Relaxed structures: amorphous Mg0.8Tb0.2O1.1 on 4H-SiC

The learned potential PET-MAD made the insulator by melting and quenching. DFT then relaxed each cell, the stacks only partly.

A periodic stack with two interfaces, and hydrogen caps where the channel is cut (C120H24Mg40O67Si120Tb10), relaxed in r2SCAN:
381
Lattice="9.2284 5.328 0 -9.2284 5.328 0 0 0 44.4483" pbc="T T T"
Si 3.058 5.331 0.031
Si -6.144 5.353 0.023
Si 6.157 5.354 0.048
Si -1.533 7.982 0.014
Si 4.56 7.962 0.089
C -3.076 1.792 0.638
C 0 1.765 0.573
C 3.057 1.811 0.609
C -7.689 4.444 0.62
C -4.635 4.428 0.648
C -1.56 4.412 0.604
C 1.507 4.448 0.601
C 4.611 4.436 0.61
C -3.096 7.077 0.561
C -0.011 7.109 0.625
C -1.537 9.766 0.634
C 3.036 7.083 0.674
Si -3.071 1.782 2.519
Si 0.001 1.775 2.494
Si 3.071 1.787 2.505
Si -4.615 4.438 2.522
Si -1.543 4.431 2.497
Si 1.531 4.441 2.499
Si 4.613 4.436 2.511
Si -3.081 7.096 2.492
Si 0.001 7.104 2.506
Si 3.064 7.098 2.534
Si -1.533 9.767 2.518
Si 1.537 9.767 2.508
C -1.538 0.888 3.142
C 1.538 0.888 3.142
C -6.152 3.552 3.142
C -3.076 3.552 3.142
C 0 3.552 3.142
C 3.076 3.552 3.142
C 6.152 3.552 3.142
C -4.614 6.216 3.142
C -1.538 6.216 3.142
C 1.538 6.216 3.142
C 4.614 6.216 3.142
C 0 8.88 3.142
Si -1.538 0.888 5.036
Si 1.538 0.888 5.036
Si -6.152 3.552 5.036
Si -3.076 3.552 5.036
Si 0 3.552 5.036
Si 3.076 3.552 5.036
Si 6.152 3.552 5.036
Si -4.614 6.216 5.036
Si -1.538 6.216 5.036
Si 1.538 6.216 5.036
Si 4.614 6.216 5.036
Si 0 8.88 5.036
C -3.076 1.776 5.666
C 0 1.776 5.666
C 3.076 1.776 5.666
C -7.69 4.44 5.666
C -4.614 4.44 5.666
C -1.538 4.44 5.666
C 1.538 4.44 5.666
C 4.614 4.44 5.666
C 7.69 4.44 5.666
C -3.076 7.104 5.666
C 0 7.104 5.666
C 3.076 7.104 5.666
Si -3.076 1.776 7.554
Si 0 1.776 7.554
Si 3.076 1.776 7.554
Si -7.69 4.44 7.554
Si -4.614 4.44 7.554
Si -1.538 4.44 7.554
Si 1.538 4.44 7.554
Si 4.614 4.44 7.554
Si 7.69 4.44 7.554
Si -3.076 7.104 7.554
Si 0 7.104 7.554
Si 3.076 7.104 7.554
C 0 0 8.178
C -4.614 2.664 8.178
C -1.538 2.664 8.178
C 1.538 2.664 8.178
C 4.614 2.664 8.178
C -6.152 5.328 8.178
C -3.076 5.328 8.178
C 0 5.328 8.178
C 3.076 5.328 8.178
C 6.152 5.328 8.178
C -1.538 7.992 8.178
C 1.538 7.992 8.178
Si 0 0 10.071
Si -4.614 2.664 10.071
Si -1.538 2.664 10.071
Si 1.538 2.664 10.071
Si 4.614 2.664 10.071
Si -6.152 5.328 10.071
Si -3.076 5.328 10.071
Si 0 5.328 10.071
Si 3.076 5.328 10.071
Si 6.152 5.328 10.071
Si -1.538 7.992 10.071
Si 1.538 7.992 10.071
C -3.076 1.776 10.702
C 0 1.776 10.702
C 3.076 1.776 10.702
C -7.69 4.44 10.702
C -4.614 4.44 10.702
C -1.538 4.44 10.702
C 1.538 4.44 10.702
C 4.614 4.44 10.702
C 7.69 4.44 10.702
C -3.076 7.104 10.702
C 0 7.104 10.702
C 3.076 7.104 10.702
H -3.076 1.776 11.772
H 0 1.776 11.772
H 3.076 1.776 11.772
H -7.69 4.44 11.772
H -4.614 4.44 11.772
H -1.538 4.44 11.772
H 1.538 4.44 11.772
H 4.614 4.44 11.772
H 7.69 4.44 11.772
H -3.076 7.104 11.772
H 0 7.104 11.772
H 3.076 7.104 11.772
H -3.076 1.776 15.632
H 0 1.776 15.632
H 3.076 1.776 15.632
H -7.69 4.44 15.632
H -4.614 4.44 15.632
H -1.538 4.44 15.632
H 1.538 4.44 15.632
H 4.614 4.44 15.632
H 7.69 4.44 15.632
H -3.076 7.104 15.632
H 0 7.104 15.632
H 3.076 7.104 15.632
C -3.076 1.776 16.702
C 0 1.776 16.702
C 3.076 1.776 16.702
C -7.69 4.44 16.702
C -4.614 4.44 16.702
C -1.538 4.44 16.702
C 1.538 4.44 16.702
C 4.614 4.44 16.702
C 7.69 4.44 16.702
C -3.076 7.104 16.702
C 0 7.104 16.702
C 3.076 7.104 16.702
Si 0 0 17.333
Si -4.614 2.664 17.333
Si -1.538 2.664 17.333
Si 1.538 2.664 17.333
Si 4.614 2.664 17.333
Si -6.152 5.328 17.333
Si -3.076 5.328 17.333
Si 0 5.328 17.333
Si 3.076 5.328 17.333
Si 6.152 5.328 17.333
Si -1.538 7.992 17.333
Si 1.538 7.992 17.333
C 0 0 19.227
C -4.614 2.664 19.227
C -1.538 2.664 19.227
C 1.538 2.664 19.227
C 4.614 2.664 19.227
C -6.152 5.328 19.227
C -3.076 5.328 19.227
C 0 5.328 19.227
C 3.076 5.328 19.227
C 6.152 5.328 19.227
C -1.538 7.992 19.227
C 1.538 7.992 19.227
Si -3.076 1.776 19.85
Si 0 1.776 19.85
Si 3.076 1.776 19.85
Si -7.69 4.44 19.85
Si -4.614 4.44 19.85
Si -1.538 4.44 19.85
Si 1.538 4.44 19.85
Si 4.614 4.44 19.85
Si 7.69 4.44 19.85
Si -3.076 7.104 19.85
Si 0 7.104 19.85
Si 3.076 7.104 19.85
C -3.076 1.776 21.738
C 0 1.776 21.738
C 3.076 1.776 21.738
C -7.69 4.44 21.738
C -4.614 4.44 21.738
C -1.538 4.44 21.738
C 1.538 4.44 21.738
C 4.614 4.44 21.738
C 7.69 4.44 21.738
C -3.076 7.104 21.738
C 0 7.104 21.738
C 3.076 7.104 21.738
Si -1.538 0.888 22.369
Si 1.538 0.888 22.369
Si -6.152 3.552 22.369
Si -3.076 3.552 22.369
Si 0 3.552 22.369
Si 3.076 3.552 22.369
Si 6.152 3.552 22.369
Si -4.614 6.216 22.369
Si -1.538 6.216 22.369
Si 1.538 6.216 22.369
Si 4.614 6.216 22.369
Si 0 8.88 22.369
C -1.538 0.888 24.262
C 1.538 0.888 24.262
C -6.152 3.552 24.262
C -3.076 3.552 24.262
C 0 3.552 24.262
C 3.076 3.552 24.262
C 6.152 3.552 24.262
C -4.614 6.216 24.262
C -1.538 6.216 24.262
C 1.538 6.216 24.262
C 4.614 6.216 24.262
C 0 8.88 24.262
Si -3.075 1.774 24.894
Si 0.002 1.772 24.894
Si -7.685 4.437 24.894
Si -4.611 4.436 24.898
Si -1.538 4.442 24.883
Si 1.543 4.439 24.893
Si 4.612 4.44 24.884
Si -6.15 7.103 24.892
Si -3.071 7.102 24.893
Si 0.003 7.106 24.896
Si 3.08 7.105 24.901
Si -1.536 9.767 24.895
C -3.059 1.77 26.795
C 0.011 1.766 26.792
C -7.664 4.432 26.79
C -4.596 4.429 26.8
C -1.53 4.446 26.765
C 1.555 4.44 26.784
C 4.617 4.442 26.766
C -6.138 7.102 26.782
C -3.057 7.102 26.784
C 0.016 7.11 26.791
C 3.097 7.108 26.804
C -1.525 9.767 26.792
Si -4.585 2.652 27.439
Si -1.519 2.679 27.378
Si 1.55 2.66 27.402
Si -6.127 5.329 27.406
Si -3.062 5.328 27.405
Si 0.01 5.324 27.384
Si 3.093 5.332 27.414
Si 6.151 5.31 27.388
Si -4.594 7.997 27.385
Si -1.522 7.994 27.421
Si 1.558 7.988 27.423
Si 0.032 10.634 27.409
O -1.512 2.745 29.033
O 1.544 2.658 29.043
O 4.664 2.702 29.02
O -0.003 5.323 29.017
O 6.1 5.265 29.044
O -4.523 2.619 29.108
O -6.083 5.34 29.061
O -3.065 5.328 29.063
O 3.106 5.366 29.073
O -1.522 8.012 29.076
O 1.574 7.965 29.091
O 0.092 10.569 29.057
Mg 3.06 3.516 30.122
Mg -1.516 6.201 30.145
Mg 1.46 6.184 30.086
Mg -2.941 3.621 30.233
Mg -4.499 6.284 30.165
Mg -3.079 8.844 30.178
Tb -1.504 0.927 30.325
Mg 1.694 0.986 30.302
Mg 0.119 3.529 30.271
Mg 4.618 6.142 30.266
Mg 0.025 8.804 30.301
Tb -6.079 3.625 30.543
O 1.585 4.549 31.222
O -5.968 7.108 31.157
O -1.374 4.454 31.259
O -0.019 7.063 31.316
O 0.177 1.719 31.381
O 4.659 4.434 31.405
O -3.074 7.163 31.356
O 6.014 6.978 31.539
O 1.425 9.792 31.496
O -4.253 4.329 31.63
O -1.493 9.683 31.578
O 3.222 7.057 31.806
Mg -4.72 7.911 32.343
Mg 0.123 5.354 32.376
Mg 2.974 5.046 32.505
Mg 0.241 0.178 32.62
Mg -1.615 7.694 32.616
Mg -2.527 4.729 32.816
Mg -4.402 2.77 32.936
Tb 6.252 5.359 33.19
Mg 2.056 7.684 33.431
O -1.305 5.99 33.624
O 3.505 3.51 33.695
O 1.574 5.693 33.842
O -2.761 3.163 34.041
O 8.237 5.817 34.105
O -2.679 8.644 34.077
O 3.579 8.243 34.583
O 0.593 8.354 34.588
Mg 1.95 3.934 34.818
Mg 0.037 6.482 34.88
Mg -1.168 2.266 35.021
Mg 4.804 3.514 35.117
Mg -0.965 9.375 35.096
O 5.262 5.469 35.272
O 0.282 3.428 35.645
Tb -3.831 3.51 36.016
O 3.192 3.687 36.378
Tb 1.913 8.262 36.647
Mg 3.922 5.435 36.731
O -2.246 2.117 36.807
Mg -0.718 4.705 36.794
O -2.615 5.094 36.827
Mg 6.563 5.551 36.77
O 0.383 6.384 36.773
O -1.124 9.832 36.909
O -5.457 3.874 37.512
O 1.469 0.874 37.746
Tb 1.664 2.96 37.844
O 3.005 6.639 37.893
O 5.261 4.843 38.112
Mg -0.054 10.445 38.384
O -0.161 3.948 38.516
Mg -1.586 2.616 38.644
O 1.003 8.791 38.618
Mg -2.956 5.347 38.72
Tb 0.355 6.676 39.022
Mg 4.944 3.075 39.126
Tb -6.284 5.255 39.117
Mg 4.18 7.924 39.066
O -3.192 3.443 39.4
Mg 3.266 5.375 39.418
O 3.074 3.444 39.626
O -4.4 6.467 39.604
Mg 6.211 5.507 39.689
O -1.637 6.391 39.738
O -1.228 0.956 39.793
O 1.777 5.972 40.484
O 4.635 6.353 40.493
O -5.947 3.556 40.551
O 6.155 3.783 40.627
O -7.595 6.096 40.687
Tb -2.809 6.902 41.451
Mg 0.023 1.557 41.602
Tb -3.315 3.201 41.597
Mg 2.992 7.155 41.696
Mg 2.956 1.812 41.759
Mg -7.353 4.424 41.84
Mg 4.712 4.619 41.916
Mg 1.381 4.715 41.914
Mg 7.603 4.42 41.972
O -1.502 2.536 42.708
O 4.541 2.704 42.71
O 1.465 2.772 42.701
O -3.156 5.126 42.761
O -0.137 5.346 42.804
O 3.074 5.318 42.813
O -1.551 8.039 42.822
O 1.61 8.062 42.806
O -0.005 10.569 42.753
O 6.198 5.366 42.868
O -6.12 5.496 42.863
O 4.443 7.855 42.927
Si -1.532 2.643 44.381
Si 1.51 2.692 44.4
Si 4.594 2.663 44.404
Si -3.103 5.264 44.425
Si -0.06 5.344 44.401
Si 1.527 7.991 44.427
Si 0.006 10.631 44.438

A periodic stack with two interfaces, and hydrogen caps where the channel is cut (C120H24Mg40O67Si120Tb10), relaxed in r2SCAN:
381
Lattice="9.2284 5.328 0 -9.2284 5.328 0 0 0 43.5828" pbc="T T T"
Si -4.654 2.71 0.03
Si 1.537 2.69 0.035
Si -6.173 5.346 0.033
Si -1.583 8.024 0
Si 1.54 8.014 0.015
Si -0.015 10.636 0.022
C -3.076 1.816 0.578
C -0.001 1.781 0.618
C 3.071 1.802 0.63
C -4.616 4.478 0.631
C -1.539 4.471 0.598
C 1.523 4.471 0.615
C 4.604 4.461 0.622
C 7.657 4.458 0.633
C -3.104 7.122 0.596
C -0.023 7.141 0.61
C 3.065 7.114 0.64
C -7.701 4.45 0.655
Si -3.074 1.783 2.495
Si 0 1.776 2.51
Si 3.078 1.78 2.514
Si -4.612 4.448 2.509
Si -1.539 4.445 2.496
Si 1.535 4.446 2.506
Si 4.613 4.441 2.506
Si 7.682 4.44 2.515
Si -3.083 7.106 2.496
Si -0.005 7.11 2.506
Si 3.074 7.103 2.514
Si 1.537 9.767 2.523
C -1.538 0.888 3.142
C 1.538 0.888 3.142
C -6.152 3.552 3.142
C -3.076 3.552 3.142
C 0 3.552 3.142
C 3.076 3.552 3.142
C 6.152 3.552 3.142
C -4.614 6.216 3.142
C -1.538 6.216 3.142
C 1.538 6.216 3.142
C 4.614 6.216 3.142
C 0 8.88 3.142
Si -1.538 0.888 5.036
Si 1.538 0.888 5.036
Si -6.152 3.552 5.036
Si -3.076 3.552 5.036
Si 0 3.552 5.036
Si 3.076 3.552 5.036
Si 6.152 3.552 5.036
Si -4.614 6.216 5.036
Si -1.538 6.216 5.036
Si 1.538 6.216 5.036
Si 4.614 6.216 5.036
Si 0 8.88 5.036
C -3.076 1.776 5.666
C 0 1.776 5.666
C 3.076 1.776 5.666
C -7.69 4.44 5.666
C -4.614 4.44 5.666
C -1.538 4.44 5.666
C 1.538 4.44 5.666
C 4.614 4.44 5.666
C 7.69 4.44 5.666
C -3.076 7.104 5.666
C 0 7.104 5.666
C 3.076 7.104 5.666
Si -3.076 1.776 7.554
Si 0 1.776 7.554
Si 3.076 1.776 7.554
Si -7.69 4.44 7.554
Si -4.614 4.44 7.554
Si -1.538 4.44 7.554
Si 1.538 4.44 7.554
Si 4.614 4.44 7.554
Si 7.69 4.44 7.554
Si -3.076 7.104 7.554
Si 0 7.104 7.554
Si 3.076 7.104 7.554
C 0 0 8.178
C -4.614 2.664 8.178
C -1.538 2.664 8.178
C 1.538 2.664 8.178
C 4.614 2.664 8.178
C -6.152 5.328 8.178
C -3.076 5.328 8.178
C 0 5.328 8.178
C 3.076 5.328 8.178
C 6.152 5.328 8.178
C -1.538 7.992 8.178
C 1.538 7.992 8.178
Si 0 0 10.071
Si -4.614 2.664 10.071
Si -1.538 2.664 10.071
Si 1.538 2.664 10.071
Si 4.614 2.664 10.071
Si -6.152 5.328 10.071
Si -3.076 5.328 10.071
Si 0 5.328 10.071
Si 3.076 5.328 10.071
Si 6.152 5.328 10.071
Si -1.538 7.992 10.071
Si 1.538 7.992 10.071
C -3.076 1.776 10.702
C 0 1.776 10.702
C 3.076 1.776 10.702
C -7.69 4.44 10.702
C -4.614 4.44 10.702
C -1.538 4.44 10.702
C 1.538 4.44 10.702
C 4.614 4.44 10.702
C 7.69 4.44 10.702
C -3.076 7.104 10.702
C 0 7.104 10.702
C 3.076 7.104 10.702
H -3.076 1.776 11.772
H 0 1.776 11.772
H 3.076 1.776 11.772
H -7.69 4.44 11.772
H -4.614 4.44 11.772
H -1.538 4.44 11.772
H 1.538 4.44 11.772
H 4.614 4.44 11.772
H 7.69 4.44 11.772
H -3.076 7.104 11.772
H 0 7.104 11.772
H 3.076 7.104 11.772
H -3.076 1.776 15.632
H 0 1.776 15.632
H 3.076 1.776 15.632
H -7.69 4.44 15.632
H -4.614 4.44 15.632
H -1.538 4.44 15.632
H 1.538 4.44 15.632
H 4.614 4.44 15.632
H 7.69 4.44 15.632
H -3.076 7.104 15.632
H 0 7.104 15.632
H 3.076 7.104 15.632
C -3.076 1.776 16.702
C 0 1.776 16.702
C 3.076 1.776 16.702
C -7.69 4.44 16.702
C -4.614 4.44 16.702
C -1.538 4.44 16.702
C 1.538 4.44 16.702
C 4.614 4.44 16.702
C 7.69 4.44 16.702
C -3.076 7.104 16.702
C 0 7.104 16.702
C 3.076 7.104 16.702
Si 0 0 17.333
Si -4.614 2.664 17.333
Si -1.538 2.664 17.333
Si 1.538 2.664 17.333
Si 4.614 2.664 17.333
Si -6.152 5.328 17.333
Si -3.076 5.328 17.333
Si 0 5.328 17.333
Si 3.076 5.328 17.333
Si 6.152 5.328 17.333
Si -1.538 7.992 17.333
Si 1.538 7.992 17.333
C 0 0 19.227
C -4.614 2.664 19.227
C -1.538 2.664 19.227
C 1.538 2.664 19.227
C 4.614 2.664 19.227
C -6.152 5.328 19.227
C -3.076 5.328 19.227
C 0 5.328 19.227
C 3.076 5.328 19.227
C 6.152 5.328 19.227
C -1.538 7.992 19.227
C 1.538 7.992 19.227
Si -3.076 1.776 19.85
Si 0 1.776 19.85
Si 3.076 1.776 19.85
Si -7.69 4.44 19.85
Si -4.614 4.44 19.85
Si -1.538 4.44 19.85
Si 1.538 4.44 19.85
Si 4.614 4.44 19.85
Si 7.69 4.44 19.85
Si -3.076 7.104 19.85
Si 0 7.104 19.85
Si 3.076 7.104 19.85
C -3.076 1.776 21.738
C 0 1.776 21.738
C 3.076 1.776 21.738
C -7.69 4.44 21.738
C -4.614 4.44 21.738
C -1.538 4.44 21.738
C 1.538 4.44 21.738
C 4.614 4.44 21.738
C 7.69 4.44 21.738
C -3.076 7.104 21.738
C 0 7.104 21.738
C 3.076 7.104 21.738
Si -1.538 0.888 22.368
Si 1.538 0.888 22.368
Si -6.152 3.552 22.368
Si -3.076 3.552 22.368
Si 0 3.552 22.368
Si 3.076 3.552 22.368
Si 6.152 3.552 22.368
Si -4.614 6.216 22.368
Si -1.538 6.216 22.368
Si 1.538 6.216 22.368
Si 4.614 6.216 22.368
Si 0 8.88 22.368
C -1.538 0.888 24.262
C 1.538 0.888 24.262
C -6.152 3.552 24.262
C -3.076 3.552 24.262
C 0 3.552 24.262
C 3.076 3.552 24.262
C 6.152 3.552 24.262
C -4.614 6.216 24.262
C -1.538 6.216 24.262
C 1.538 6.216 24.262
C 4.614 6.216 24.262
C 0 8.88 24.262
Si 0.002 1.77 24.887
Si -4.608 4.436 24.88
Si -1.534 4.438 24.895
Si 1.538 4.438 24.889
Si 4.615 4.436 24.886
Si -6.149 7.096 24.907
Si -3.07 7.097 24.895
Si 0 7.098 24.892
Si 3.073 7.097 24.89
Si 6.157 7.098 24.898
Si -1.533 9.762 24.895
Si 1.535 9.762 24.888
C 0.014 1.748 26.773
C -4.589 4.411 26.76
C -1.517 4.42 26.788
C 1.551 4.42 26.778
C 4.624 4.413 26.776
C -6.136 7.064 26.84
C -3.053 7.071 26.791
C 0.007 7.073 26.78
C 3.074 7.072 26.784
C 6.171 7.074 26.813
C -1.519 9.738 26.791
C 1.535 9.736 26.774
Si -1.5 2.649 27.398
Si 1.531 2.651 27.392
Si -6.14 5.233 27.384
Si -3.055 5.288 27.425
Si 0.022 5.305 27.426
Si 3.088 5.287 27.408
Si 6.169 5.272 27.4
Si -4.569 7.97 27.4
Si -1.513 7.958 27.42
Si 1.529 7.963 27.404
Si 4.61 7.969 27.364
Si 0.014 10.633 27.429
O 1.485 2.687 29.042
O -6.129 5.043 29.026
O 1.495 7.936 29.048
O 4.543 7.974 29.005
O -1.427 2.672 29.052
O 3.103 5.25 29.067
O 6.169 5.178 29.056
O -3.033 5.258 29.072
O 0.059 5.307 29.076
O -1.484 7.941 29.074
O -4.48 7.997 29.056
O 0.009 10.647 29.074
Mg 2.984 7.03 30.056
Mg 0.016 1.754 30.229
Mg -1.381 4.425 30.225
Mg 4.582 4.37 30.248
Tb -6.152 6.899 30.18
Mg -2.935 7.02 30.152
Mg 0.092 7.044 30.229
Mg -1.477 9.695 30.174
Mg 1.592 4.432 30.31
Tb 6.099 7.089 30.302
Mg -4.591 4.317 30.374
Mg 1.6 9.555 30.387
O 3.166 8.626 31.276
O 3.093 3.371 31.424
O 0.133 3.498 31.434
O -2.871 3.61 31.423
O 4.555 6.027 31.446
O -7.805 6.13 31.392
O -4.344 6.117 31.359
O -1.41 6.18 31.399
O 1.57 6.178 31.416
O -0.032 8.91 31.381
O 7.719 6.115 31.469
O -2.992 8.85 31.486
Mg 0.019 0.033 32.627
Mg -2.802 5.195 32.597
Mg 3.141 7.138 32.583
Mg 5.973 5.286 32.718
Mg 1.549 2.523 32.787
Mg 0.342 5.178 32.786
Mg -1.638 2.547 32.863
Tb -4.632 7.836 32.864
Tb -1.221 7.904 32.899
O 0.078 1.623 33.812
O -1.382 4.385 33.768
O 6.354 6.718 33.977
O 1.609 4.261 34.113
O -3.071 6.624 34.059
O 5.097 4.159 34.159
O -6.192 6.98 34.16
O -0.827 9.623 34.198
O 0.111 6.787 34.355
O 3.306 7.221 34.521
Mg 7.598 5.845 35.2
Mg 4.848 5.916 35.223
Tb -0.084 3.329 35.303
Mg -1.575 5.944 35.28
Mg 1.946 6.019 35.31
Mg -4.742 6.133 35.321
Mg 3.109 3.4 35.36
Mg 0.047 8.441 35.625
Mg 1.216 0.847 35.741
Mg -3.172 8.668 35.844
Mg 3.139 8.623 35.891
O -4.674 4.529 36.331
O 3.386 5.067 36.338
O 1.471 9.639 36.29
O -0.6 1.481 36.472
O 1.691 2.613 36.536
O 6.31 5.139 36.489
O -4.666 7.642 36.488
O -1.528 7.645 36.567
O -0.941 4.724 36.69
O 1.762 7.049 37.171
Mg 3.305 5.875 38.12
Tb 3.124 2.6 38.224
Tb -0.085 6.006 38.173
Mg 1.573 8.828 38.233
Tb -0.469 2.502 38.416
Mg 6.396 5.416 38.384
Tb -4.115 4.826 38.471
Mg -1.894 8.017 38.504
O -5.944 3.757 39.125
O 4.873 6.259 39.185
O 0.015 8.131 39.235
O -2.494 3.522 39.252
O 2.979 4.369 39.404
O -2.001 6.276 39.386
O 1.402 1.736 39.478
O 0.169 4.382 39.517
O -4.87 6.618 39.52
O -1.406 0.886 39.638
O 6.242 3.792 39.583
Tb -3.23 2.035 40.649
Mg 4.548 4.596 40.681
Mg -1.514 4.676 40.698
Mg -3.276 7.119 40.774
Mg 1.602 4.433 40.897
Mg 7.619 4.538 40.898
Mg 0.129 1.568 41.044
Mg -6.245 3.643 41.043
Mg -6.229 6.928 40.964
Mg -0.007 7.352 41.084
O 4.532 2.715 41.89
O -1.384 2.762 41.893
O 3.082 5.27 41.936
O -2.996 5.399 41.883
O 6.087 5.37 41.919
O 0.028 5.473 41.9
O -1.624 8.067 41.914
O 1.551 2.678 41.962
O -4.757 2.792 41.987
O -6.237 5.331 41.992
O 1.545 8.03 41.961
O -0.105 10.584 41.98
Si -3.084 5.35 43.516
Si -1.508 2.707 43.557
Si 4.589 2.7 43.551
Si 3.073 5.35 43.553
Si -0.006 5.374 43.565
Si 6.123 5.355 43.578
